Relaxed crystal structures

SnI4 (P-43m), relaxed in r2SCAN+rVV10:
{"group": "P-43m", "cell": {"a": 6.084}, "sites": [["Sn", "1a", 0, 0, 0], ["I", "4e", 0.2549, 0.2549, 0.2549]]}

RbSnBi (P63mc), relaxed in r2SCAN+rVV10:
{"group": "P6_3mc", "cell": {"a": 4.53, "c": 13.534}, "sites": [["Sn", "2a", 0, 0, 0], ["Bi", "2b", "1/3", "2/3", 0.1075], ["Rb", "2b", "2/3", "1/3", 0.3014]]}

CsSnBi (P-6m2), relaxed in r2SCAN+rVV10:
{"group": "P-6m2", "cell": {"a": 4.598, "c": 13.872}, "sites": [["Sn", "2g", 0, 0, 0.3016], ["Bi", "2h", "1/3", "2/3", 0.1998], ["Cs", "1e", "2/3", "1/3", 0], ["Cs", "1f", "2/3", "1/3", 0.5]]}

RbSnBi (P-6m2), relaxed in r2SCAN+rVV10:
{"group": "P-6m2", "cell": {"a": 4.526, "c": 13.541}, "sites": [["Sn", "2g", 0, 0, 0.3031], ["Bi", "2h", "1/3", "2/3", 0.1957], ["Rb", "1e", "2/3", "1/3", 0], ["Rb", "1f", "2/3", "1/3", 0.5]]}

CsRbSn2Bi2 (P-6m2), relaxed in r2SCAN+rVV10:
{"group": "P-6m2", "cell": {"a": 4.568, "c": 13.664}, "sites": [["Sn", "2g", 0, 0, 0.2968], ["Bi", "2h", "1/3", "2/3", 0.1922], ["Rb", "1e", "2/3", "1/3", 0], ["Cs", "1f", "2/3", "1/3", 0.5]]}

CsRbSn2Bi2 (P-6m2), relaxed in r2SCAN+rVV10:
{"group": "P-6m2", "cell": {"a": 4.54, "c": 13.916}, "sites": [["Sn", "2g", 0, 0, 0.3055], ["Bi", "2h", "1/3", "2/3", 0.2013], ["Cs", "1e", "2/3", "1/3", 0], ["Rb", "1d", "1/3", "2/3", 0.5]]}
